Relaxed surfaces of Li3CoMn2O6 (C2)

Miller indices refer to the conventional cell with roughly a = 5.3 Å, b = 8.7 Å, c = 5.2 Å, beta = 112.0°. A slab's termination, or an adsorbate's site, needn't be the most stable one. Unless it was free, the lattice is the bulk crystal's, which may come from another functional.

A (131) slab (8 Co, 24 Li, 16 Mn and 48 O atoms), relaxed in r2SCAN with the first 48 atoms held:
96
Lattice="8.5469 0 0 4.2185 12.1694 0 0 0 20.6091" pbc="T T F"
O 4.245 3.994 7.905
O 6.354 10.079 7.905
O 8.536 0.078 7.951
Li 4.292 1.982 8.026
Mn 8.565 2 8.044
O 6.629 2.095 8.012
O 8.594 3.889 8.009
Li 2.146 3.997 8.013
Co 4.273 6.028 8.016
Li 8.547 6.027 8.014
O 10.645 6.162 7.951
Li 6.401 8.067 8.026
Mn 10.674 8.084 8.044
O 8.738 8.18 8.012
O 10.703 9.974 8.009
Li 4.255 10.082 8.013
Co 6.383 12.113 8.016
Li 10.656 12.111 8.014
O 1.955 1.967 8.139
Mn 6.419 4.036 8.052
O 6.448 5.963 8.149
O 4.064 8.052 8.139
Mn 8.529 10.121 8.052
O 8.558 12.048 8.149
O 8.537 1.951 9.933
O 10.646 8.036 9.933
O 2.374 0.052 10.04
O 4.339 1.846 10.037
Li 6.438 1.954 10.041
Li 4.292 3.983 10.042
Co 8.565 3.985 10.044
O 6.39 4.119 9.98
O 4.483 6.137 10.04
O 6.448 7.93 10.037
Li 8.547 8.039 10.041
Li 6.401 10.068 10.042
Co 10.674 10.07 10.044
O 8.5 10.204 9.98
Mn 2.164 1.993 10.08
Li 2.146 6.024 10.054
Mn 6.419 6.041 10.072
Mn 4.273 8.078 10.08
Li 4.255 12.108 10.054
Mn 8.529 12.126 10.072
O 2.193 3.92 10.177
O 8.356 6.008 10.167
O 4.302 10.004 10.177
O 10.465 12.093 10.167
O 6.665 0.062 5.813
O 2.301 4.14 5.836
O 8.77 6.147 5.815
O 4.41 10.225 5.833
Li 4.203 0.04 5.936
O 4.296 2.11 5.923
O 4.135 5.944 5.922
Mn 2.145 6.077 5.912
Li 6.327 6.122 5.937
O 6.407 8.191 5.92
O 6.248 12.029 5.921
Mn 4.256 12.162 5.911
Li 2.169 2.04 5.984
Co 6.315 1.951 6.02
Mn 4.188 3.986 5.989
Li 8.755 4.071 5.99
Co 8.425 8.037 6.02
Li 4.285 8.121 5.983
Mn 6.298 10.071 5.983
Li 10.869 10.157 5.987
O 8.591 1.941 6.115
O 6.19 3.98 6.125
O 10.697 8.024 6.114
O 8.302 10.062 6.126
O 2.156 2.05 11.993
O 6.54 6.057 12.009
O 4.263 8.135 11.993
O 8.648 12.141 12.009
Li 8.507 1.86 12.067
Co 4.416 2.078 12.061
Li 6.642 3.855 12.11
Mn 2.125 3.999 12.092
Li 4.312 5.967 12.116
Li 10.618 7.946 12.067
Co 6.525 8.162 12.061
Li 8.754 9.934 12.11
Mn 4.234 10.084 12.091
Li 6.434 12.047 12.116
O 6.382 1.848 12.248
O 8.68 4.068 12.151
O 10.5 5.889 12.193
Mn 8.565 6.032 12.189
O 8.493 7.933 12.248
O 10.789 10.151 12.151
O 12.606 11.973 12.194
Mn 10.672 12.116 12.19
O 3.99 3.905 12.293
O 6.099 9.99 12.293

A (131) slab (8 Co, 24 Li, 16 Mn and 48 O atoms), relaxed in r2SCAN with the first 24 atoms held:
96
Lattice="8.5469 0 0 4.2185 12.1694 0 0 0 20.6091" pbc="T T F"
O 6.665 0.062 5.815
O 2.301 4.14 5.837
O 8.77 6.147 5.817
O 4.41 10.225 5.834
Li 4.203 0.04 5.937
O 4.296 2.11 5.924
O 4.135 5.944 5.923
Mn 2.145 6.077 5.913
Li 6.327 6.122 5.938
O 6.407 8.191 5.922
O 6.248 12.029 5.922
Mn 4.256 12.162 5.913
Li 2.169 2.04 5.985
Co 6.315 1.951 6.021
Mn 4.188 3.986 5.991
Li 8.755 4.071 5.992
Co 8.425 8.037 6.021
Li 4.285 8.121 5.984
Mn 6.298 10.071 5.985
Li 10.869 10.157 5.989
O 8.591 1.941 6.116
O 6.19 3.98 6.127
O 10.697 8.024 6.116
O 8.302 10.062 6.127
Li 8.573 6.068 7.945
Li 10.683 12.151 7.944
Li 4.24 2.026 7.951
Mn 8.566 2.003 8.009
O 8.389 3.945 7.969
Mn 6.396 4.045 8.005
Li 2.12 4.084 8.009
Co 4.248 6.032 7.989
Li 6.353 8.111 7.951
Mn 10.675 8.088 8.009
O 10.498 10.03 7.968
Mn 8.505 10.13 8.005
Li 4.234 10.167 8.008
Co 6.357 12.116 7.989
O 8.583 0.131 8.053
O 1.958 2.023 8.085
O 6.641 2.14 8.068
O 4.502 4.003 8.086
O 6.376 5.957 8.078
O 10.692 6.216 8.054
O 4.067 8.108 8.085
O 8.749 8.225 8.069
O 6.61 10.088 8.083
O 8.485 12.042 8.077
O 8.764 2.033 9.949
O 10.874 8.119 9.949
Mn 4.297 0.007 10.032
O 6.167 0.015 9.951
O 4.086 1.912 9.955
Mn 2.147 2.059 10.027
O 2.159 3.929 9.969
Co 8.584 4.108 10.035
O 6.418 4.178 9.958
Li 2.188 6.061 10.04
Mn 6.407 6.091 10.032
O 8.277 6.1 9.951
O 6.196 7.996 9.955
Mn 4.257 8.144 10.027
O 4.269 10.013 9.968
Co 10.694 10.193 10.034
O 8.526 10.263 9.957
Li 4.298 12.145 10.04
O 2.315 0.121 10.052
Li 6.393 2.005 10.062
Li 4.237 4.066 10.064
O 4.425 6.206 10.052
Li 8.5 8.09 10.062
Li 6.347 10.151 10.063
O 4.461 0.016 11.928
O 2.135 2.117 11.923
O 6.57 6.101 11.928
O 4.245 8.201 11.922
Li 8.499 1.958 12.033
Co 4.331 2.123 12.021
Li 10.606 8.045 12.033
Co 6.441 8.208 12.021
Li 8.634 10.04 12.049
Mn 6.448 0.043 12.08
O 6.372 1.93 12.096
Li 6.532 3.954 12.05
Mn 2.117 4.093 12.099
O 8.679 4.169 12.075
Li 4.191 6.016 12.063
O 10.482 6.005 12.088
Mn 8.556 6.128 12.081
O 8.481 8.015 12.096
Mn 4.228 10.177 12.099
O 10.79 10.254 12.075
Li 6.296 12.101 12.062
O 12.592 12.09 12.088
O 3.996 4.048 12.19
O 6.107 10.133 12.189

A (131) slab with CO added as an adsorbate (1 C, 8 Co, 24 Li, 16 Mn and 49 O atoms), relaxed in r2SCAN with the first 24 atoms held:
98
Lattice="8.5469 0 0 4.2185 12.1694 0 0 0 20.6091" pbc="T T F"
O 3.99 3.905 5.815
O 6.099 9.99 5.815
O 6.382 1.848 5.86
O 10.5 5.889 5.914
Mn 8.565 6.032 5.918
O 8.493 7.933 5.86
O 12.606 11.973 5.914
Mn 10.672 12.116 5.918
Li 8.507 1.86 6.04
Co 4.416 2.078 6.046
Li 6.642 3.855 5.997
Mn 2.125 3.999 6.016
O 8.68 4.068 5.957
Li 4.312 5.967 5.992
Li 10.618 7.946 6.041
Co 6.525 8.162 6.046
Li 8.754 9.934 5.997
Mn 4.234 10.084 6.016
O 10.789 10.151 5.957
Li 6.434 12.047 5.991
O 2.156 2.05 6.115
O 6.54 6.057 6.098
O 4.263 8.135 6.115
O 8.648 12.141 6.098
O 2.328 0.036 7.984
Li 6.468 1.919 7.964
Mn 2.154 1.975 8.011
Li 4.265 3.973 7.988
Co 8.603 4.034 8.008
Li 2.212 5.98 7.991
Mn 6.421 6.019 7.997
O 4.439 6.121 7.981
Li 8.564 8.002 7.963
Mn 4.269 8.062 8.005
Li 6.372 10.066 7.99
Co 10.715 10.125 8.009
Li 4.317 12.066 7.991
Mn 8.53 12.109 7.995
O 4.091 1.837 8.099
O 8.755 1.95 8.082
O 2.174 3.847 8.103
O 6.434 4.095 8.072
O 8.293 6.03 8.056
O 6.204 7.921 8.094
O 10.877 8.036 8.079
O 4.287 9.934 8.102
O 8.546 10.185 8.07
O 10.4 12.12 8.055
O 6.406 5.88 9.948
O 8.518 11.967 9.95
O 0.039 0.054 9.966
O 1.929 1.927 9.959
Mn 8.548 1.915 10.031
O 6.616 2.06 9.988
O 4.537 3.93 9.971
Li 2.164 3.965 10.048
Mn 6.42 3.957 10.029
Co 4.268 5.955 10.035
O 2.158 6.138 9.965
O 4.061 8.016 9.955
Mn 10.683 8.002 10.024
O 8.744 8.149 9.97
O 6.651 10.018 9.969
Mn 8.534 10.055 10.023
Co 6.375 12.043 10.037
Li 4.441 1.938 10.08
O 8.39 3.857 10.058
Li 8.598 5.986 10.074
Li 6.448 8.041 10.072
O 10.51 9.944 10.056
Li 4.235 10.07 10.051
Li 10.694 12.117 10.097
O 8.547 1.85 11.925
O 6.276 3.949 11.912
O 10.666 7.931 11.915
O 8.381 10.02 11.914
Li 2.239 1.988 12.028
Li 8.679 4.038 12.046
Li 4.337 8.078 12.036
Li 10.754 10.111 12.05
Li 8.465 12.161 12.026
O 4.375 2.029 12.099
Mn 4.278 3.915 12.074
O 2.349 4.044 12.094
O 4.158 5.874 12.095
Mn 2.172 5.96 12.096
Li 6.312 6.09 12.06
Co 8.48 7.936 12.054
O 6.453 8.113 12.109
Mn 6.378 10 12.08
O 4.449 10.134 12.09
Mn 4.274 12.042 12.085
O 6.257 11.961 12.095
O 10.929 12.091 12.145
O 8.834 6.001 12.178
Co 6.412 1.894 12.355
C 6.513 2.029 14.224
O 6.539 2.026 15.362

A (131) slab with CO added as an adsorbate (1 C, 8 Co, 24 Li, 16 Mn and 49 O atoms), relaxed in r2SCAN with the first 24 atoms held:
98
Lattice="8.5469 0 0 4.2185 12.1694 0 0 0 20.6091" pbc="T T F"
O 6.665 0.062 5.815
O 2.301 4.14 5.837
O 8.77 6.147 5.817
O 4.41 10.225 5.834
Li 4.203 0.04 5.937
O 4.296 2.11 5.924
O 4.135 5.944 5.923
Mn 2.145 6.077 5.913
Li 6.327 6.122 5.938
O 6.407 8.191 5.922
O 6.248 12.029 5.922
Mn 4.256 12.162 5.913
Li 2.169 2.04 5.985
Co 6.315 1.951 6.021
Mn 4.188 3.986 5.991
Li 8.755 4.071 5.992
Co 8.425 8.037 6.021
Li 4.285 8.121 5.984
Mn 6.298 10.071 5.985
Li 10.869 10.157 5.989
O 8.591 1.941 6.116
O 6.19 3.98 6.127
O 10.697 8.024 6.116
O 8.302 10.062 6.127
Li 8.571 6.072 7.945
Li 6.354 8.115 7.95
Li 10.68 12.162 7.945
Li 4.219 2.025 7.953
Mn 8.567 2.005 8.012
O 8.389 3.945 7.966
Mn 6.394 4.044 8.004
Li 2.128 4.086 8.008
Co 4.246 6.027 7.992
Mn 10.675 8.09 8.005
O 10.496 10.031 7.963
Mn 8.505 10.132 8.005
Li 4.237 10.169 8.006
Co 6.357 12.115 7.988
O 8.584 0.135 8.053
O 1.97 2.024 8.084
O 6.644 2.14 8.072
O 4.501 3.997 8.089
O 6.374 5.955 8.073
O 10.692 6.216 8.052
O 4.064 8.11 8.08
O 8.749 8.226 8.068
O 6.61 10.089 8.081
O 8.485 12.047 8.072
O 6.169 0.016 9.945
O 8.274 6.099 9.947
O 6.194 8 9.949
O 10.87 8.119 9.946
Mn 4.297 0.014 10.03
O 2.321 0.121 10.047
O 4.101 1.911 9.992
O 8.784 2.034 9.95
Mn 2.168 2.058 10.024
O 2.16 3.927 9.967
Co 8.576 4.102 10.03
O 6.415 4.18 9.954
Li 2.187 6.06 10.03
Mn 6.403 6.095 10.028
O 4.425 6.213 10.046
Mn 4.255 8.148 10.022
O 4.267 10.017 9.963
Co 10.69 10.192 10.028
O 8.526 10.261 9.954
Li 4.268 12.161 10.032
Li 6.262 2.022 10.072
Li 4.25 4.013 10.093
Li 8.518 8.095 10.063
Li 6.344 10.156 10.059
O 4.456 0.003 11.916
O 2.163 2.116 11.924
O 6.572 6.102 11.921
O 4.244 8.205 11.917
Li 8.464 1.98 12.017
Li 6.471 3.971 12.011
Li 4.158 6.039 12.045
Li 10.596 8.053 12.028
Co 6.442 8.21 12.014
Li 8.623 10.049 12.048
Li 6.274 12.103 12.048
Mn 6.441 0.043 12.064
O 6.345 1.934 12.084
Mn 2.125 4.092 12.076
O 4.01 4.06 12.133
O 8.69 4.163 12.067
O 10.489 6.002 12.077
Mn 8.559 6.125 12.073
O 8.483 8.013 12.094
Mn 4.224 10.181 12.092
O 10.789 10.256 12.07
O 12.587 12.096 12.081
O 6.104 10.133 12.186
Co 4.29 2.1 12.35
C 4.211 1.953 14.215
O 4.232 1.936 15.353

A (131) slab with CO added as an adsorbate (1 C, 8 Co, 24 Li, 16 Mn and 49 O atoms), relaxed in r2SCAN with the first 24 atoms held:
98
Lattice="8.5469 0 0 4.2185 12.1694 0 0 0 20.6091" pbc="T T F"
O 6.665 0.062 5.815
O 2.301 4.14 5.837
O 8.77 6.147 5.817
O 4.41 10.225 5.834
Li 4.203 0.04 5.937
O 4.296 2.11 5.924
O 4.135 5.944 5.923
Mn 2.145 6.077 5.913
Li 6.327 6.122 5.938
O 6.407 8.191 5.922
O 6.248 12.029 5.922
Mn 4.256 12.162 5.913
Li 2.169 2.04 5.985
Co 6.315 1.951 6.021
Mn 4.188 3.986 5.991
Li 8.755 4.071 5.992
Co 8.425 8.037 6.021
Li 4.285 8.121 5.984
Mn 6.298 10.071 5.985
Li 10.869 10.157 5.989
O 8.591 1.941 6.116
O 6.19 3.98 6.127
O 10.697 8.024 6.116
O 8.302 10.062 6.127
Li 8.572 6.072 7.947
Li 10.683 12.156 7.948
Li 4.244 2.028 7.955
Mn 8.566 2.003 8.009
O 8.387 3.945 7.969
Mn 6.395 4.045 8.006
Li 2.125 4.083 8.008
Co 4.249 6.033 7.989
Li 6.351 8.114 7.954
Mn 10.675 8.089 8.007
O 10.496 10.031 7.967
Mn 8.503 10.13 8.005
Li 4.239 10.169 8.01
Co 6.358 12.117 7.99
O 8.584 0.131 8.055
O 1.956 2.023 8.085
O 6.639 2.139 8.069
O 4.501 4.003 8.087
O 6.376 5.957 8.079
O 10.692 6.217 8.053
O 4.066 8.11 8.085
O 8.749 8.224 8.069
O 6.608 10.088 8.084
O 8.483 12.042 8.078
O 10.87 8.12 9.947
Mn 4.293 0.008 10.034
O 6.163 0.017 9.953
O 4.083 1.912 9.957
O 8.761 2.033 9.951
Mn 2.145 2.06 10.028
O 2.157 3.931 9.966
Co 8.584 4.107 10.035
O 6.419 4.179 9.959
Li 2.183 6.059 10.035
Mn 6.406 6.092 10.034
O 8.277 6.102 9.952
O 6.192 7.997 9.959
Mn 4.253 8.144 10.028
O 4.269 10.015 9.972
Co 10.693 10.196 10.03
O 8.524 10.262 9.958
Li 4.319 12.143 10.048
O 2.313 0.122 10.057
Li 6.407 2.004 10.066
Li 4.235 4.069 10.064
O 4.423 6.206 10.052
Li 8.514 8.091 10.063
Li 6.346 10.159 10.07
O 4.458 0.016 11.928
O 2.135 2.127 11.919
O 6.574 6.103 11.93
O 4.235 8.2 11.922
Li 8.502 1.953 12.035
Co 4.331 2.127 12.021
Li 10.606 8.044 12.03
Co 6.443 8.202 12.022
Li 8.661 10.03 12.04
Mn 6.442 0.042 12.081
O 6.371 1.929 12.099
Li 6.526 3.958 12.052
Mn 2.118 4.095 12.098
O 8.68 4.172 12.076
Li 4.169 6.024 12.062
O 10.485 6.007 12.087
Mn 8.56 6.129 12.081
O 8.488 8.016 12.096
Mn 4.219 10.175 12.099
O 10.781 10.25 12.073
Li 6.349 12.122 12.136
O 12.58 12.086 12.096
O 3.997 4.052 12.19
O 6.097 10.118 12.203
C 6.329 11.911 14.463
O 6.199 11.451 15.483

A (131) slab with CO added as an adsorbate (1 C, 8 Co, 24 Li, 16 Mn and 49 O atoms, net moment 2 μB), relaxed in r2SCAN with the first 24 atoms held:
98
Lattice="8.5469 0 0 4.2185 12.1694 0 0 0 20.6091" pbc="T T F"
O 3.99 3.905 5.815
O 6.099 9.99 5.815
O 6.382 1.848 5.86
O 10.5 5.889 5.914
Mn 8.565 6.032 5.918
O 8.493 7.933 5.86
O 12.606 11.973 5.914
Mn 10.672 12.116 5.918
Li 8.507 1.86 6.04
Co 4.416 2.078 6.046
Li 6.642 3.855 5.997
Mn 2.125 3.999 6.016
O 8.68 4.068 5.957
Li 4.312 5.967 5.992
Li 10.618 7.946 6.041
Co 6.525 8.162 6.046
Li 8.754 9.934 5.997
Mn 4.234 10.084 6.016
O 10.789 10.151 5.957
Li 6.434 12.047 5.991
O 2.156 2.05 6.115
O 6.54 6.057 6.098
O 4.263 8.135 6.115
O 8.648 12.141 6.098
Li 6.477 1.928 7.949
O 2.324 0.03 7.997
Mn 2.139 1.968 8.021
Li 4.257 3.966 7.997
Co 8.595 4.011 8.017
Li 2.202 5.982 7.986
Mn 6.427 6.018 7.989
O 8.301 6.019 8.05
O 4.446 6.125 7.975
Li 8.566 8.001 7.954
Mn 4.28 8.065 8.003
Li 6.378 10.07 7.995
Co 10.725 10.12 8.003
Li 4.324 12.049 8.017
Mn 8.532 12.111 7.994
O 10.41 12.13 8.037
O 4.073 1.843 8.104
O 8.744 1.923 8.109
O 2.157 3.835 8.112
O 6.438 4.092 8.064
O 6.214 7.925 8.092
O 10.889 8.038 8.073
O 4.295 9.938 8.106
O 8.571 10.192 8.057
O 6.417 5.885 9.927
O 8.768 8.151 9.936
O 8.55 11.975 9.926
O 8.529 0.014 10.042
O 1.889 1.906 10.005
O 6.578 2.046 9.993
O 4.534 3.954 9.966
Mn 6.412 3.97 10.022
Co 4.27 5.969 10.024
O 2.156 6.143 9.956
O 4.069 8.018 9.95
Mn 10.694 8.005 10.012
O 6.7 10.034 9.969
Mn 8.578 10.063 10.013
Li 10.656 12.135 9.97
Li 4.443 1.941 10.107
Mn 8.506 1.88 10.078
O 8.377 3.827 10.079
Li 2.127 3.987 10.063
Li 8.607 5.986 10.055
Li 6.487 8.046 10.052
O 10.544 9.959 10.07
Li 4.218 10.068 10.078
Co 6.412 12.046 10.053
O 6.298 4.034 11.9
O 10.648 7.925 11.909
O 8.472 9.948 11.893
O 8.383 1.739 11.987
Li 2.197 2.153 12.002
Li 6.328 6.102 12.047
Co 8.501 7.891 12.036
Li 4.416 8.063 12.041
O 4.363 2.166 12.129
Mn 4.292 4.012 12.096
O 2.368 4.084 12.096
Li 8.425 4.097 12.075
Mn 2.166 5.97 12.096
O 4.154 5.956 12.091
O 6.51 8.074 12.085
Mn 6.525 9.955 12.082
O 4.661 10.079 12.07
O 6.365 11.978 12.112
Co 6.293 1.972 12.198
O 8.827 5.979 12.165
Li 10.507 9.876 12.181
Mn 4.452 11.95 12.152
Li 3.917 0.329 12.51
O 11.271 11.548 12.805
C 6.141 0.324 13.03
O 5.224 0.048 13.817

A (131) slab with CO added as an adsorbate (1 C, 8 Co, 24 Li, 16 Mn and 49 O atoms), relaxed in r2SCAN with the first 24 atoms held:
98
Lattice="8.5469 0 0 4.2185 12.1694 0 0 0 20.6091" pbc="T T F"
O 3.99 3.905 5.815
O 6.099 9.99 5.815
O 6.382 1.848 5.86
O 10.5 5.889 5.914
Mn 8.565 6.032 5.918
O 8.493 7.933 5.86
O 12.606 11.973 5.914
Mn 10.672 12.116 5.918
Li 8.507 1.86 6.04
Co 4.416 2.078 6.046
Li 6.642 3.855 5.997
Mn 2.125 3.999 6.016
O 8.68 4.068 5.957
Li 4.312 5.967 5.992
Li 10.618 7.946 6.041
Co 6.525 8.162 6.046
Li 8.754 9.934 5.997
Mn 4.234 10.084 6.016
O 10.789 10.151 5.957
Li 6.434 12.047 5.991
O 2.156 2.05 6.115
O 6.54 6.057 6.098
O 4.263 8.135 6.115
O 8.648 12.141 6.098
O 2.327 0.036 7.987
Li 6.472 1.919 7.96
Mn 2.155 1.975 8.012
Li 4.265 3.974 7.987
Co 8.604 4.034 8.008
Li 2.212 5.979 7.991
Mn 6.422 6.021 7.996
O 4.439 6.122 7.981
Li 8.564 8.002 7.962
Mn 4.269 8.061 8.004
Li 6.373 10.068 7.99
Co 10.714 10.123 8.008
Li 4.329 12.064 7.991
Mn 8.53 12.108 7.994
O 4.09 1.837 8.098
O 8.757 1.951 8.082
O 2.176 3.846 8.104
O 6.435 4.097 8.071
O 8.293 6.031 8.055
O 6.205 7.922 8.094
O 10.876 8.035 8.078
O 4.287 9.934 8.1
O 8.544 10.184 8.071
O 10.4 12.119 8.053
O 6.407 5.882 9.947
O 8.521 11.965 9.949
O 0.035 0.054 9.964
O 1.928 1.926 9.962
Mn 8.549 1.916 10.031
O 6.613 2.064 9.982
O 4.536 3.932 9.97
Mn 6.42 3.961 10.026
Co 4.269 5.956 10.034
O 2.158 6.136 9.965
O 4.061 8.014 9.953
Mn 10.682 8 10.022
O 8.742 8.146 9.972
O 6.646 10.02 9.971
Li 4.255 10.064 10.044
Mn 8.532 10.053 10.024
Co 6.383 12.049 10.05
Li 4.46 1.936 10.079
O 8.39 3.856 10.059
Li 2.176 3.959 10.053
Li 8.599 5.985 10.074
Li 6.452 8.04 10.072
O 10.508 9.94 10.053
Li 10.708 12.114 10.076
O 8.528 1.846 11.924
O 6.275 3.955 11.91
O 10.668 7.931 11.914
O 8.376 10.023 11.915
Li 2.286 1.946 12.039
Li 8.702 4.035 12.049
Li 4.344 8.069 12.034
Li 10.799 10.078 12.041
Li 8.685 12.13 12.018
O 4.382 2.03 12.095
Mn 4.277 3.916 12.072
O 2.349 4.042 12.094
O 4.159 5.875 12.095
Mn 2.172 5.961 12.095
Li 6.321 6.087 12.061
Co 8.478 7.939 12.056
O 6.451 8.12 12.111
Mn 6.37 10.007 12.083
O 4.43 10.13 12.088
Mn 4.25 12.037 12.079
O 6.216 11.961 12.096
O 10.889 12.087 12.131
O 8.833 6.003 12.177
Co 6.431 1.918 12.343
C 6.477 1.961 14.217
O 6.432 1.835 15.347

A (131) slab with CO added as an adsorbate (1 C, 8 Co, 24 Li, 16 Mn and 49 O atoms), relaxed in r2SCAN with the first 24 atoms held:
98
Lattice="8.5469 0 0 4.2185 12.1694 0 0 0 20.6091" pbc="T T F"
O 6.665 0.062 5.815
O 2.301 4.14 5.837
O 8.77 6.147 5.817
O 4.41 10.225 5.834
Li 4.203 0.04 5.937
O 4.296 2.11 5.924
O 4.135 5.944 5.923
Mn 2.145 6.077 5.913
Li 6.327 6.122 5.938
O 6.407 8.191 5.922
O 6.248 12.029 5.922
Mn 4.256 12.162 5.913
Li 2.169 2.04 5.985
Co 6.315 1.951 6.021
Mn 4.188 3.986 5.991
Li 8.755 4.071 5.992
Co 8.425 8.037 6.021
Li 4.285 8.121 5.984
Mn 6.298 10.071 5.985
Li 10.869 10.157 5.989
O 8.591 1.941 6.116
O 6.19 3.98 6.127
O 10.697 8.024 6.116
O 8.302 10.062 6.127
Li 8.573 6.07 7.945
Li 10.68 12.16 7.945
Li 4.225 2.026 7.955
Mn 8.567 2.005 8.013
O 8.388 3.945 7.968
Mn 6.394 4.044 8.005
Li 2.126 4.085 8.008
Co 4.247 6.028 7.991
Li 6.35 8.113 7.95
Mn 10.674 8.089 8.006
O 10.496 10.03 7.965
Mn 8.503 10.132 8.005
Li 4.236 10.169 8.007
Co 6.356 12.116 7.988
O 8.585 0.134 8.053
O 1.969 2.024 8.086
O 6.643 2.139 8.072
O 4.501 3.997 8.089
O 6.374 5.956 8.076
O 10.692 6.216 8.052
O 4.065 8.109 8.082
O 8.748 8.225 8.068
O 6.608 10.088 8.082
O 8.484 12.047 8.075
O 6.167 0.014 9.948
O 8.275 6.097 9.949
O 10.87 8.118 9.946
Mn 4.295 0.012 10.032
O 2.318 0.122 10.049
O 4.099 1.909 9.997
O 8.783 2.036 9.952
Mn 2.167 2.058 10.025
O 2.161 3.928 9.969
Co 8.576 4.102 10.034
O 6.414 4.179 9.956
Li 2.19 6.059 10.029
Mn 6.404 6.094 10.029
O 4.423 6.213 10.047
O 6.194 7.999 9.954
Mn 4.253 8.147 10.023
O 4.265 10.017 9.966
Co 10.689 10.191 10.029
O 8.524 10.261 9.955
Li 4.271 12.16 10.034
Li 6.268 2.023 10.072
Li 4.246 4.02 10.088
Li 8.506 8.092 10.06
Li 6.342 10.153 10.059
O 2.163 2.117 11.927
O 6.572 6.1 11.925
O 4.24 8.203 11.919
O 8.671 12.168 11.919
Li 8.463 1.977 12.021
Li 6.434 3.971 12.01
Li 4.157 6.043 12.046
Li 10.595 8.052 12.027
Co 6.439 8.206 12.018
Li 8.624 10.041 12.046
Mn 6.437 0.039 12.066
O 6.342 1.929 12.085
Mn 2.126 4.093 12.077
O 4.016 4.061 12.132
O 8.693 4.164 12.068
O 10.488 6.002 12.078
Mn 8.558 6.122 12.075
O 8.483 8.009 12.093
Mn 4.221 10.179 12.094
O 10.784 10.253 12.071
Li 6.277 12.096 12.051
O 12.583 12.094 12.081
O 6.1 10.132 12.187
Co 4.283 2.095 12.34
C 4.228 1.989 14.207
O 4.278 2.034 15.343

A (131) slab (8 Co, 24 Li, 16 Mn and 48 O atoms, net moment 2 μB), relaxed in r2SCAN with the first 24 atoms held:
96
Lattice="8.5469 0 0 4.2185 12.1694 0 0 0 20.6091" pbc="T T F"
O 3.99 3.905 5.815
O 6.099 9.99 5.815
O 6.382 1.848 5.86
O 10.5 5.889 5.914
Mn 8.565 6.032 5.918
O 8.493 7.933 5.86
O 12.606 11.973 5.914
Mn 10.672 12.116 5.918
Li 8.507 1.86 6.04
Co 4.416 2.078 6.046
Li 6.642 3.855 5.997
Mn 2.125 3.999 6.016
O 8.68 4.068 5.957
Li 4.312 5.967 5.992
Li 10.618 7.946 6.041
Co 6.525 8.162 6.046
Li 8.754 9.934 5.997
Mn 4.234 10.084 6.016
O 10.789 10.151 5.957
Li 6.434 12.047 5.991
O 2.156 2.05 6.115
O 6.54 6.057 6.098
O 4.263 8.135 6.115
O 8.648 12.141 6.098
Li 6.435 1.937 7.948
Li 8.555 7.994 7.929
O 2.314 0.036 8.024
Mn 2.175 1.988 8.007
Li 4.257 3.984 7.988
Co 8.56 4.003 7.989
O 8.316 5.942 8.038
Li 2.162 5.954 7.991
Mn 6.409 6 7.988
O 4.443 6.127 7.987
Mn 4.272 8.057 8.005
Li 6.361 10.09 7.976
Co 10.721 10.122 7.997
O 8.553 10.198 8.046
Li 4.323 12.052 7.984
Mn 8.545 12.112 7.996
O 10.416 12.123 8.034
O 4.102 1.838 8.094
O 8.755 2.041 8.056
O 2.215 3.838 8.103
O 6.378 4.1 8.064
O 6.218 7.915 8.093
O 10.881 8.03 8.066
O 4.29 9.929 8.099
O 8.515 0.072 9.923
O 1.954 1.854 9.944
O 6.41 5.891 9.937
O 8.713 8.169 9.893
O 6.649 10.12 9.933
O 8.586 11.972 9.937
Mn 8.543 1.913 9.996
O 6.612 2.084 9.956
O 8.397 3.874 9.993
Li 2.124 4.005 10.03
O 4.521 3.951 9.98
Mn 6.407 3.982 10.017
Li 8.599 5.973 10.024
O 10.671 6.141 9.958
O 4.032 8.011 9.965
Li 6.553 8.026 10.046
Mn 10.656 8.005 10
O 10.513 9.938 10.038
Li 4.256 10.063 10.042
Mn 8.542 10.071 9.987
Co 6.37 12.052 9.994
Li 10.696 12.086 10.042
Li 4.338 1.961 10.069
Co 4.261 5.969 10.052
O 8.523 1.847 11.884
O 6.271 3.957 11.905
O 10.563 7.947 11.91
O 8.397 10.024 11.889
Li 2.272 1.939 11.99
Co 6.371 1.878 12.049
Li 8.673 3.996 12.016
Li 6.678 6.085 12.032
Li 4.418 8.036 12.023
Co 8.536 7.995 11.999
Mn 6.408 10.028 12.041
Li 10.717 10.101 12.048
Mn 4.254 12.04 12.039
O 6.239 11.986 11.964
Li 8.589 12.159 12.001
O 4.344 2.056 12.107
Mn 4.244 3.946 12.08
O 2.295 4.059 12.074
O 4.07 5.898 12.097
Mn 2.101 5.973 12.079
O 8.741 6.049 12.12
O 6.56 8.139 12.065
O 4.474 10.126 12.068
O 10.901 12.085 12.157
